Relaxed structures from a DFT study of Al at the coincidence interface of Mo(001) with TiN(001)

They can include metastable forms and reference structures, such as a clean host or a free molecule. Learned potentials proposed many of the starting structures, and made any amorphous part.

A slab (AlMo73N36Ti36), relaxed in r2SCAN with the first 26 atoms held:
146
Lattice="6.3013 6.3013 0 -6.3013 6.3013 0 0 0 35.49" pbc="T T F"
Ti 0.128 2.231 12.841
N -2.032 6.373 12.768
Ti 2.118 4.221 12.874
Ti 0.077 6.375 12.884
Ti -2.03 8.482 12.884
Ti 2.101 8.51 12.869
Ti 0.106 10.506 12.869
Ti -2.035 4.213 12.968
N -4.114 4.291 12.956
N 0.045 4.298 12.969
N 4.235 4.281 12.975
N 2.178 6.338 12.975
Ti -4.191 6.37 12.968
Ti 4.269 6.372 12.971
N 0.043 8.448 12.971
N -4.107 8.45 12.969
N 0.029 0.049 13.082
N -2.054 2.132 13.082
Mo -3.588 4.816 15.112
Mo -0.289 4.812 15.117
Mo 2.977 5.08 15.126
Mo -3.592 8.115 15.117
Mo -0.277 8.128 15.126
Mo -0.518 1.585 15.201
Mo 3.044 7.966 15.172
Mo -0.438 11.449 15.172
N 0.052 2.156 6.526
N -2.043 4.259 6.495
N 2.16 4.264 6.509
N -4.146 6.362 6.495
N 0.057 6.362 6.499
N 4.258 6.362 6.512
N -2.044 8.463 6.498
N 2.162 8.458 6.517
N 0.053 10.567 6.517
Ti 0.056 0.059 6.684
Ti -2.045 2.161 6.684
Ti 2.158 2.158 6.675
Ti -4.143 4.263 6.677
Ti 0.055 4.262 6.675
Ti 4.256 4.261 6.678
Ti -2.044 6.361 6.652
Ti 2.158 6.36 6.679
Ti 0.055 8.46 6.673
N -2.045 6.361 8.646
N 0.056 0.06 8.691
N -2.043 2.16 8.691
Ti 0.06 2.164 8.718
N 2.158 2.157 8.674
N -4.142 4.264 8.68
Ti -2.045 4.257 8.668
N 0.053 4.263 8.674
Ti 2.15 4.254 8.69
N 4.258 4.261 8.678
Ti -4.149 6.361 8.668
Ti 0.061 6.362 8.676
N 2.157 6.363 8.679
Ti 4.259 6.363 8.691
Ti -2.043 8.465 8.676
N 0.055 8.46 8.669
Ti 2.151 8.468 8.702
Ti 0.062 10.557 8.701
Ti 0.039 0.058 10.831
Ti -2.046 2.143 10.833
N 0.057 2.162 10.809
N -2.043 4.249 10.831
Ti -4.121 4.285 10.79
Ti 0.038 4.279 10.782
N 2.156 4.259 10.807
Ti 4.254 4.294 10.809
Ti -2.057 6.348 10.798
N -4.156 6.362 10.831
N 0.064 6.363 10.81
Ti 2.19 6.358 10.807
Ti -4.126 8.443 10.781
N -2.042 8.47 10.81
Ti 0.047 8.452 10.769
N 2.159 8.463 10.813
N 0.058 10.563 10.813
N 4.263 6.367 10.853
Mo 1.243 3.347 16.613
Mo -1.912 6.49 16.56
Mo 1.225 6.498 16.61
Mo -1.905 9.627 16.606
Mo 1.233 9.636 16.619
Mo -1.908 3.365 16.651
Mo -5.04 6.495 16.65
Mo 4.384 6.487 16.805
Mo -3.479 4.925 18.235
Mo -0.336 4.928 18.227
Mo 2.802 4.905 18.233
Mo -3.475 8.067 18.228
Mo -0.341 8.06 18.234
Mo 2.798 8.077 18.245
Mo -0.326 11.201 18.248
Mo -0.324 1.777 18.257
Mo 1.241 3.341 19.79
Mo -1.911 3.351 19.8
Mo -5.054 6.491 19.797
Mo -1.91 6.494 19.76
Mo 1.233 6.489 19.79
Mo -1.913 9.635 19.78
Mo 1.239 9.642 19.798
Mo 4.391 6.49 19.852
Mo -0.339 1.768 21.392
Mo -3.484 4.916 21.387
Mo -0.337 4.92 21.378
Mo 2.813 4.914 21.388
Mo -3.483 8.066 21.38
Mo -0.336 8.066 21.398
Mo 2.815 8.067 21.379
Mo -0.336 11.214 21.388
Mo 1.237 3.343 22.947
Mo -5.065 6.488 22.947
Mo -1.912 6.491 22.932
Mo -1.912 9.641 22.937
Mo -1.917 3.34 22.958
Mo 1.238 6.495 22.967
Mo 4.386 6.49 22.974
Mo 1.236 9.637 22.968
Mo -0.361 1.766 24.53
Mo -3.482 4.904 24.519
Mo -0.345 4.927 24.518
Mo 2.816 4.926 24.518
Mo -3.466 8.065 24.517
Mo 2.808 8.066 24.497
Mo -0.344 11.205 24.518
Mo -0.329 8.065 24.57
Mo 1.237 3.338 26.074
Mo -5.065 6.489 26.073
Mo -1.928 6.467 26.093
Mo 1.261 6.474 26.137
Mo -1.928 9.664 26.093
Mo 1.262 9.656 26.137
Mo -1.924 3.329 26.162
Mo 4.378 6.502 26.165
Mo 2.847 8.066 27.503
Mo -0.252 1.769 27.634
Mo 2.753 4.802 27.598
Mo -0.296 4.868 27.591
Mo -3.541 5.022 27.601
Al -0.38 8.065 27.61
Mo -0.292 11.267 27.592
Mo -3.539 8.062 27.667
Mo 1.254 3.358 28.974
Mo -5.041 6.474 28.97

A slab (AlMo73N36Ti36), relaxed in r2SCAN with the first 26 atoms held:
146
Lattice="6.3013 6.3013 0 -6.3013 6.3013 0 0 0 35.49" pbc="T T F"
Ti 0.128 2.231 12.841
N -2.032 6.373 12.768
Ti 2.118 4.221 12.874
Ti 0.077 6.375 12.884
Ti -2.03 8.482 12.884
Ti 2.101 8.51 12.869
Ti 0.106 10.506 12.869
Ti -2.035 4.213 12.968
N -4.114 4.291 12.956
N 0.045 4.298 12.969
N 4.235 4.281 12.975
N 2.178 6.338 12.975
Ti -4.191 6.37 12.968
Ti 4.269 6.372 12.971
N 0.043 8.448 12.971
N -4.107 8.45 12.969
N 0.029 0.049 13.082
N -2.054 2.132 13.082
Mo -3.588 4.816 15.112
Mo -0.289 4.812 15.117
Mo 2.977 5.08 15.126
Mo -3.592 8.115 15.117
Mo -0.277 8.128 15.126
Mo -0.518 1.585 15.201
Mo 3.044 7.966 15.172
Mo -0.438 11.449 15.172
N 0.052 2.156 6.526
N -2.043 4.259 6.495
N 2.16 4.264 6.509
N -4.146 6.362 6.495
N 0.057 6.361 6.499
N 4.257 6.361 6.512
N -2.044 8.463 6.498
N 2.162 8.458 6.517
N 0.053 10.567 6.517
Ti 0.056 0.059 6.684
Ti -2.045 2.161 6.684
Ti 2.158 2.158 6.675
Ti -4.143 4.262 6.677
Ti 0.055 4.262 6.675
Ti 4.256 4.261 6.679
Ti -2.044 6.361 6.652
Ti 2.158 6.36 6.679
Ti 0.056 8.46 6.673
N -2.045 6.361 8.646
N 0.056 0.06 8.691
N -2.043 2.16 8.691
Ti 0.06 2.164 8.717
N 2.158 2.157 8.674
N -4.142 4.264 8.68
Ti -2.045 4.257 8.668
N 0.053 4.262 8.674
Ti 2.15 4.254 8.69
N 4.259 4.261 8.678
Ti -4.149 6.361 8.668
Ti 0.061 6.362 8.676
N 2.157 6.363 8.679
Ti 4.259 6.363 8.692
Ti -2.043 8.465 8.676
N 0.055 8.46 8.669
Ti 2.151 8.468 8.702
Ti 0.063 10.557 8.701
Ti 0.039 0.058 10.831
Ti -2.046 2.143 10.833
N 0.057 2.162 10.809
N -2.043 4.249 10.832
Ti -4.12 4.285 10.791
Ti 0.038 4.279 10.782
N 2.155 4.259 10.808
Ti 4.254 4.294 10.808
Ti -2.057 6.348 10.799
N -4.156 6.362 10.831
N 0.064 6.363 10.81
Ti 2.19 6.358 10.807
Ti -4.126 8.443 10.782
N -2.042 8.47 10.81
Ti 0.046 8.452 10.77
N 2.158 8.463 10.813
N 0.058 10.563 10.813
N 4.263 6.367 10.853
Mo 1.243 3.346 16.614
Mo -1.914 6.49 16.565
Mo 1.224 6.498 16.614
Mo -1.906 9.628 16.614
Mo 1.232 9.637 16.626
Mo -1.909 3.365 16.655
Mo -5.04 6.496 16.655
Mo 4.383 6.486 16.807
Mo -3.48 4.924 18.234
Mo -0.338 4.93 18.23
Mo 2.802 4.906 18.235
Mo -3.475 8.068 18.23
Mo -0.344 8.061 18.229
Mo 2.795 8.078 18.248
Mo -0.326 11.201 18.249
Mo -0.325 1.779 18.257
Mo 1.239 3.343 19.795
Mo -1.912 3.35 19.807
Mo -5.054 6.492 19.809
Mo -1.911 6.493 19.769
Mo 1.231 6.49 19.795
Mo -1.916 9.635 19.793
Mo 1.237 9.642 19.809
Mo 4.389 6.491 19.854
Mo -0.335 1.768 21.389
Mo -3.487 4.918 21.378
Mo -0.337 4.92 21.381
Mo 2.813 4.916 21.386
Mo -3.486 8.068 21.379
Mo -0.34 8.066 21.376
Mo 2.814 8.069 21.385
Mo -0.334 11.217 21.385
Mo 1.239 3.339 22.942
Mo -1.913 6.491 22.946
Mo -1.914 3.34 22.963
Mo -5.064 6.484 22.973
Mo 1.239 6.497 22.974
Mo 4.389 6.491 22.973
Mo -1.911 9.642 22.959
Mo 1.238 9.639 22.983
Mo -0.348 1.765 24.528
Mo -3.488 4.9 24.518
Mo -0.347 4.935 24.53
Mo 2.821 4.931 24.529
Mo -3.474 8.064 24.527
Mo -0.329 8.074 24.523
Mo 2.804 8.076 24.522
Mo -0.336 11.201 24.518
Mo -1.928 3.331 26.124
Mo 1.238 3.353 26.064
Mo -5.062 6.468 26.142
Mo -1.904 6.481 26.122
Mo 4.379 6.481 26.131
Mo -1.897 9.632 26.121
Mo 1.239 6.52 26.168
Mo 1.24 9.653 26.196
Mo -0.498 8.001 27.541
Mo 2.958 8.015 27.535
Mo -0.327 1.853 27.615
Mo 2.74 4.847 27.591
Mo -0.265 4.862 27.591
Mo -3.452 4.988 27.565
Mo -3.488 8.151 27.615
Mo -0.364 11.283 27.564
Mo 1.239 3.256 28.989
Al -5.061 6.557 29.034

A slab (AlMo74N36Ti36), relaxed in r2SCAN with the first 26 atoms held:
147
Lattice="6.3013 6.3013 0 -6.3013 6.3013 0 0 0 35.49" pbc="T T F"
Ti 0.128 2.231 12.841
N -2.032 6.373 12.768
Ti 2.118 4.221 12.874
Ti 0.077 6.375 12.884
Ti -2.03 8.482 12.884
Ti 2.101 8.51 12.869
Ti 0.106 10.506 12.869
Ti -2.035 4.213 12.968
N -4.114 4.291 12.956
N 0.045 4.298 12.969
N 4.235 4.281 12.975
N 2.178 6.338 12.975
Ti -4.191 6.37 12.968
Ti 4.269 6.372 12.971
N 0.043 8.448 12.971
N -4.107 8.45 12.969
N 0.029 0.049 13.082
N -2.054 2.132 13.082
Mo -3.588 4.816 15.112
Mo -0.289 4.812 15.117
Mo 2.977 5.08 15.126
Mo -3.592 8.115 15.117
Mo -0.277 8.128 15.126
Mo -0.518 1.585 15.201
Mo 3.044 7.966 15.172
Mo -0.438 11.449 15.172
N 0.052 2.156 6.526
N -2.043 4.259 6.495
N 2.16 4.264 6.509
N -4.146 6.362 6.495
N 0.057 6.362 6.499
N 4.258 6.362 6.512
N -2.044 8.463 6.498
N 2.162 8.458 6.517
N 0.053 10.567 6.518
Ti 0.056 0.06 6.684
Ti -2.044 2.161 6.684
Ti 2.157 2.159 6.675
Ti -4.143 4.262 6.677
Ti 0.054 4.263 6.675
Ti 4.257 4.261 6.679
Ti -2.045 6.361 6.652
Ti 2.158 6.36 6.679
Ti 0.056 8.46 6.673
N -2.045 6.361 8.646
N 0.056 0.06 8.691
N -2.043 2.16 8.691
Ti 0.06 2.164 8.717
N 2.158 2.157 8.674
N -4.142 4.264 8.68
Ti -2.045 4.257 8.668
N 0.053 4.263 8.674
Ti 2.15 4.254 8.69
N 4.259 4.261 8.679
Ti -4.149 6.361 8.668
Ti 0.061 6.362 8.676
N 2.158 6.363 8.679
Ti 4.259 6.363 8.692
Ti -2.043 8.465 8.676
N 0.055 8.46 8.669
Ti 2.152 8.468 8.702
Ti 0.062 10.557 8.701
Ti 0.04 0.058 10.831
Ti -2.046 2.143 10.833
N 0.057 2.162 10.809
N -2.043 4.249 10.831
Ti -4.121 4.285 10.79
Ti 0.038 4.279 10.782
N 2.156 4.259 10.807
Ti 4.254 4.294 10.809
Ti -2.057 6.348 10.799
N -4.156 6.362 10.831
N 0.064 6.363 10.81
Ti 2.19 6.358 10.807
Ti -4.126 8.443 10.781
N -2.042 8.47 10.81
Ti 0.047 8.452 10.77
N 2.159 8.463 10.813
N 0.058 10.563 10.813
N 4.263 6.367 10.853
Mo 1.245 3.347 16.612
Mo -1.911 6.491 16.564
Mo 1.226 6.499 16.613
Mo -1.904 9.628 16.61
Mo 1.235 9.637 16.625
Mo -1.907 3.366 16.651
Mo -5.037 6.496 16.652
Mo 4.386 6.487 16.806
Mo -3.476 4.923 18.235
Mo -0.333 4.928 18.231
Mo 2.807 4.904 18.234
Mo -3.469 8.066 18.232
Mo -0.338 8.06 18.229
Mo 2.801 8.077 18.248
Mo -0.319 1.777 18.258
Mo -0.322 11.2 18.251
Mo 1.247 3.343 19.793
Mo -1.904 3.352 19.801
Mo -5.047 6.492 19.799
Mo -1.905 6.495 19.768
Mo 1.238 6.491 19.795
Mo -1.907 9.637 19.785
Mo 1.245 9.642 19.806
Mo 4.397 6.493 19.853
Mo -0.328 1.767 21.395
Mo -3.475 4.915 21.382
Mo -0.327 4.917 21.382
Mo 2.821 4.913 21.386
Mo -3.476 8.066 21.386
Mo -0.331 8.064 21.376
Mo 2.822 8.066 21.385
Mo -0.329 11.214 21.391
Mo 1.249 3.35 22.944
Mo -5.054 6.493 22.948
Mo -1.9 6.491 22.947
Mo -1.904 9.642 22.946
Mo -1.899 3.34 22.951
Mo 1.25 6.5 22.975
Mo 4.398 6.492 22.973
Mo 1.249 9.641 22.978
Mo -0.344 1.765 24.535
Mo -3.47 4.899 24.531
Mo -0.335 4.92 24.533
Mo 2.833 4.916 24.531
Mo -3.453 8.064 24.536
Mo -0.326 8.07 24.518
Mo 2.823 8.071 24.519
Mo -0.329 11.199 24.531
Mo -1.914 3.342 26.12
Mo 1.253 3.345 26.072
Mo -5.05 6.475 26.069
Mo -1.904 6.505 26.136
Mo 1.251 6.505 26.142
Mo 4.405 6.506 26.141
Mo -1.884 9.642 26.117
Mo 1.251 9.626 26.178
Mo -0.337 4.834 27.619
Mo 2.834 4.826 27.617
Mo -3.505 4.99 27.582
Mo -0.401 8.03 27.566
Mo 2.89 8.032 27.564
Mo -0.287 11.295 27.584
Mo -0.255 1.76 27.658
Mo -3.537 8.056 27.657
Mo 1.25 3.437 28.994
Al 1.251 6.416 29.012
Mo -5.05 6.537 28.972

A slab (AlMo74N36Ti36), relaxed in r2SCAN with the first 26 atoms held:
147
Lattice="6.3013 6.3013 0 -6.3013 6.3013 0 0 0 35.49" pbc="T T F"
Ti 0.128 2.231 12.841
N -2.032 6.373 12.768
Ti 2.118 4.221 12.874
Ti 0.077 6.375 12.884
Ti -2.03 8.482 12.884
Ti 2.101 8.51 12.869
Ti 0.106 10.506 12.869
Ti -2.035 4.213 12.968
N -4.114 4.291 12.956
N 0.045 4.298 12.969
N 4.235 4.281 12.975
N 2.178 6.338 12.975
Ti -4.191 6.37 12.968
Ti 4.269 6.372 12.971
N 0.043 8.448 12.971
N -4.107 8.45 12.969
N 0.029 0.049 13.082
N -2.054 2.132 13.082
Mo -3.588 4.816 15.112
Mo -0.289 4.812 15.117
Mo 2.977 5.08 15.126
Mo -3.592 8.115 15.117
Mo -0.277 8.128 15.126
Mo -0.518 1.585 15.201
Mo 3.044 7.966 15.172
Mo -0.438 11.449 15.172
Al 0.052 2.157 4.666
N -2.061 4.276 6.536
N 2.177 4.28 6.549
N -4.129 6.344 6.536
N 4.24 6.344 6.55
N 0.057 6.362 6.499
N -2.043 8.463 6.499
N 2.158 8.457 6.518
N 0.052 10.563 6.518
Ti -2.094 2.154 6.612
N 0.053 2.157 6.588
Ti 0.052 4.309 6.611
Ti -6.253 6.31 6.612
Ti -4.098 8.457 6.611
Ti -4.14 4.265 6.68
Ti 4.249 4.261 6.683
Ti -2.048 6.358 6.659
Ti 2.158 6.353 6.683
Ti 0.054 8.459 6.676
Ti 0.054 2.159 8.62
N 0.056 0.057 8.671
N -2.047 2.16 8.67
N 2.157 2.157 8.656
Ti -2.037 4.248 8.678
Ti 2.141 4.244 8.698
N -4.142 4.264 8.681
N 0.053 4.262 8.656
N 4.256 4.262 8.682
Ti -4.158 6.369 8.678
N -2.047 6.359 8.651
Ti 0.058 6.364 8.683
N 2.158 6.361 8.682
Ti 4.267 6.371 8.7
Ti -2.041 8.464 8.683
N 0.057 8.463 8.67
Ti 2.154 8.466 8.708
Ti 0.06 10.559 8.707
N 0.057 2.162 10.79
N -2.044 4.248 10.833
Ti -4.12 4.285 10.79
Ti 0.037 4.269 10.801
N 2.155 4.259 10.809
Ti 4.254 4.297 10.81
Ti -2.057 6.348 10.799
N -4.157 6.362 10.832
N 0.065 6.358 10.81
Ti 2.192 6.358 10.809
Ti -4.136 8.443 10.8
N -2.048 8.471 10.81
Ti 0.045 8.451 10.759
N 2.162 8.463 10.812
N 0.058 10.567 10.812
Ti 0.037 0.07 10.858
Ti -2.034 2.141 10.859
N 4.264 6.368 10.855
Mo 1.241 3.346 16.615
Mo -1.914 6.49 16.563
Mo 1.223 6.498 16.614
Mo -1.907 9.628 16.61
Mo 1.232 9.637 16.625
Mo -1.91 3.364 16.652
Mo -5.041 6.495 16.652
Mo 4.382 6.486 16.805
Mo -3.481 4.924 18.234
Mo -0.339 4.931 18.23
Mo 2.801 4.906 18.232
Mo -3.475 8.067 18.231
Mo -0.344 8.061 18.227
Mo 2.794 8.078 18.247
Mo -0.325 1.779 18.258
Mo -0.328 11.2 18.25
Mo 1.239 3.343 19.793
Mo -1.912 3.351 19.804
Mo -5.055 6.492 19.8
Mo -1.913 6.494 19.769
Mo 1.23 6.491 19.797
Mo -1.916 9.636 19.788
Mo 1.237 9.643 19.807
Mo 4.389 6.492 19.853
Mo -0.336 1.769 21.393
Mo -3.487 4.918 21.382
Mo -0.337 4.92 21.38
Mo 2.811 4.916 21.384
Mo -3.486 8.068 21.384
Mo -0.341 8.067 21.375
Mo 2.814 8.069 21.384
Mo -0.336 11.217 21.39
Mo 1.238 3.345 22.943
Mo -5.064 6.491 22.945
Mo -1.912 6.492 22.95
Mo -1.914 3.341 22.96
Mo 1.239 6.496 22.977
Mo 4.388 6.492 22.976
Mo -1.912 9.644 22.954
Mo 1.238 9.641 22.98
Mo -0.358 1.769 24.528
Mo -3.484 4.903 24.528
Mo -0.342 4.935 24.527
Mo 2.814 4.931 24.525
Mo -3.464 8.067 24.528
Mo -0.328 8.067 24.511
Mo 2.802 8.069 24.512
Mo -0.34 11.203 24.527
Mo -1.934 3.333 26.143
Mo 1.239 3.354 26.065
Mo -5.063 6.481 26.066
Mo -1.893 6.502 26.14
Mo 4.366 6.502 26.144
Mo -1.89 9.633 26.137
Mo 1.237 6.511 26.177
Mo 1.238 9.626 26.178
Mo -0.467 8.067 27.527
Mo 2.93 8.068 27.525
Mo -0.248 1.771 27.648
Mo -0.271 4.828 27.593
Mo 2.743 4.816 27.595
Mo -3.555 5.012 27.595
Mo -3.573 8.067 27.648
Mo -0.27 11.315 27.595
Mo 1.236 3.359 28.992
Mo -5.062 6.478 28.99

A slab (Mo74N36Ti36), relaxed in r2SCAN with the first 26 atoms held:
146
Lattice="6.3013 6.3013 0 -6.3013 6.3013 0 0 0 35.49" pbc="T T F"
Ti 0.128 2.231 12.841
N -2.032 6.373 12.768
Ti 2.118 4.221 12.874
Ti 0.077 6.375 12.884
Ti -2.03 8.482 12.884
Ti 2.101 8.51 12.869
Ti 0.106 10.506 12.869
Ti -2.035 4.213 12.968
N -4.114 4.291 12.956
N 0.045 4.298 12.969
N 4.235 4.281 12.975
N 2.178 6.338 12.975
Ti -4.191 6.37 12.968
Ti 4.269 6.372 12.971
N 0.043 8.448 12.971
N -4.107 8.45 12.969
N 0.029 0.049 13.082
N -2.054 2.132 13.082
Mo -3.588 4.816 15.112
Mo -0.289 4.812 15.117
Mo 2.977 5.08 15.126
Mo -3.592 8.115 15.117
Mo -0.277 8.128 15.126
Mo -0.518 1.585 15.201
Mo 3.044 7.966 15.172
Mo -0.438 11.449 15.172
N 0.052 2.156 6.526
N -2.043 4.259 6.495
N 2.16 4.264 6.509
N -4.146 6.362 6.495
N 0.057 6.361 6.499
N 4.257 6.361 6.512
N -2.044 8.462 6.499
N 2.162 8.458 6.517
N 0.053 10.567 6.518
Ti 0.056 0.059 6.684
Ti -2.045 2.161 6.684
Ti 2.157 2.158 6.675
Ti -4.143 4.262 6.677
Ti 0.055 4.262 6.675
Ti 4.256 4.261 6.679
Ti -2.045 6.361 6.652
Ti 2.158 6.36 6.679
Ti 0.056 8.46 6.673
N -2.045 6.36 8.646
N 0.056 0.06 8.691
N -2.044 2.16 8.691
Ti 0.06 2.164 8.717
N -4.142 4.263 8.68
Ti -2.045 4.257 8.668
N 0.053 4.262 8.674
Ti 2.15 4.254 8.69
N 4.258 4.261 8.679
Ti -4.149 6.36 8.668
Ti 0.061 6.362 8.677
N 2.157 6.362 8.679
Ti 4.259 6.363 8.692
N -4.143 8.458 8.674
Ti -2.043 8.465 8.676
N 0.055 8.46 8.669
Ti 2.152 8.468 8.702
Ti 0.062 10.557 8.701
Ti 0.039 0.058 10.831
Ti -2.046 2.143 10.833
N 0.057 2.161 10.809
N -2.043 4.249 10.832
Ti -4.121 4.285 10.791
Ti 0.038 4.279 10.782
N 2.155 4.259 10.808
Ti 4.254 4.294 10.809
Ti -2.057 6.348 10.799
N -4.156 6.362 10.831
N 0.064 6.363 10.81
Ti 2.19 6.358 10.807
Ti -4.126 8.443 10.782
N -2.042 8.47 10.811
Ti 0.046 8.452 10.769
N 2.158 8.463 10.813
N 0.058 10.563 10.813
N 4.263 6.367 10.853
Mo 1.243 3.345 16.615
Mo -1.912 6.488 16.564
Mo 1.225 6.496 16.614
Mo -1.905 9.626 16.61
Mo 1.233 9.634 16.625
Mo -1.908 3.363 16.653
Mo -5.038 6.493 16.652
Mo 4.384 6.485 16.807
Mo -3.479 4.92 18.234
Mo -0.336 4.926 18.23
Mo 2.804 4.902 18.233
Mo -3.473 8.063 18.231
Mo -0.341 8.056 18.227
Mo 2.797 8.073 18.247
Mo -0.325 11.196 18.25
Mo -0.323 1.774 18.258
Mo -1.908 3.345 19.804
Mo 1.242 3.337 19.793
Mo -5.052 6.485 19.8
Mo -1.91 6.488 19.769
Mo 1.234 6.484 19.797
Mo -1.912 9.63 19.788
Mo 1.24 9.637 19.807
Mo 4.393 6.485 19.855
Mo -0.332 1.76 21.393
Mo -3.483 4.91 21.382
Mo -0.333 4.911 21.38
Mo 2.815 4.907 21.385
Mo -3.483 8.06 21.384
Mo -0.337 8.059 21.375
Mo 2.817 8.061 21.384
Mo -0.332 11.209 21.39
Mo 1.242 3.335 22.943
Mo -5.06 6.481 22.945
Mo -1.91 3.331 22.96
Mo -1.907 6.482 22.95
Mo 1.243 6.486 22.977
Mo 4.392 6.482 22.976
Mo -1.908 9.634 22.954
Mo 1.242 9.631 22.98
Mo -0.353 1.757 24.528
Mo -3.479 4.892 24.528
Mo -0.337 4.924 24.527
Mo 2.818 4.919 24.526
Mo -3.46 8.055 24.528
Mo -0.324 8.056 24.51
Mo 2.807 8.057 24.512
Mo -0.335 11.191 24.527
Mo -1.929 3.321 26.143
Mo 1.244 3.341 26.066
Mo -5.058 6.469 26.066
Mo -1.888 6.49 26.139
Mo 4.371 6.49 26.144
Mo -1.885 9.621 26.137
Mo 1.242 6.499 26.177
Mo 1.243 9.614 26.178
Mo -0.461 8.055 27.526
Mo 2.934 8.056 27.524
Mo -0.242 1.758 27.649
Mo -0.265 4.815 27.593
Mo 2.747 4.802 27.595
Mo -3.55 4.999 27.595
Mo -3.568 8.054 27.648
Mo -0.263 11.303 27.596
Mo 1.241 3.345 28.992
Mo -5.057 6.466 28.99
